Relaxed structures: Fm-3m GeTe(100) on I4/mmm K2UO4(001)

1 cell of GeTe(100) on 1 of K2UO4(001), with [01-1] along [010]; the film is strained by +2.6% and +2.6% in the plane and +0.0% along its normal. The learned potential PET-MAD placed the film on the substrate, for up to three pairs of terminations. DFT then relaxed up to 6 Å on each side of the interface, with the rest of the substrate held and the rest of the film rigid, and the same atoms of each slab alone.

The interface (8 Ge, 6 K, 12 O, 8 Te and 3 U atoms), relaxed in r2SCAN+rVV10:
37
Lattice="4.3129 0 0 0 4.3129 0 0 0 56" pbc="T T F"
O 4.308 0.007 7.538
K 2.154 2.157 7.487
O 2.152 0.001 9.442
O 4.304 2.16 9.448
U 4.309 0.004 9.455
O 4.309 0.005 11.385
K 2.156 2.163 11.451
K 0 0 14.003
O 2.156 2.156 14.062
O 2.156 0 15.998
O 0 2.156 15.998
U 2.156 2.156 15.998
O 2.156 2.156 17.934
K 0 0 17.993
K 2.145 2.127 20.58
O 4.3 4.283 20.644
O 4.299 2.123 22.579
O 2.143 4.284 22.579
U 4.3 4.279 22.577
K 2.143 2.163 24.505
O 4.299 4.252 24.498
Te 2.135 0.374 27.528
Ge 4.292 2.897 27.614
Ge 2.137 0.637 30.31
Te 4.294 2.544 30.369
Te 2.134 0.405 33.452
Ge 4.29 2.561 33.452
Ge 2.134 0.405 36.424
Te 4.29 2.561 36.424
Te 2.134 0.405 39.395
Ge 4.29 2.561 39.395
Ge 2.134 0.405 42.366
Te 4.29 2.561 42.366
Te 2.135 0.243 45.507
Ge 4.291 2.674 45.61
Ge 2.131 0.568 48.262
Te 4.287 2.386 48.413

The strained slab of Fm-3m GeTe(100) alone (8 Ge and 8 Te atoms), relaxed in r2SCAN+rVV10:
16
Lattice="4.3129 0 0 0 4.3129 0 0 0 34.56" pbc="T T F"
Te 2.128 0.392 6.833
Ge 4.285 2.869 7.029
Ge 2.129 0.646 9.619
Te 4.285 2.561 9.754
Te 2.128 0.505 12.825
Ge 4.285 2.662 12.825
Ge 2.128 0.505 15.796
Te 4.285 2.662 15.796
Te 2.128 0.505 18.767
Ge 4.285 2.662 18.767
Ge 2.128 0.505 21.738
Te 4.285 2.662 21.738
Te 2.129 0.344 24.88
Ge 4.285 2.775 24.983
Ge 2.125 0.668 27.634
Te 4.282 2.487 27.785
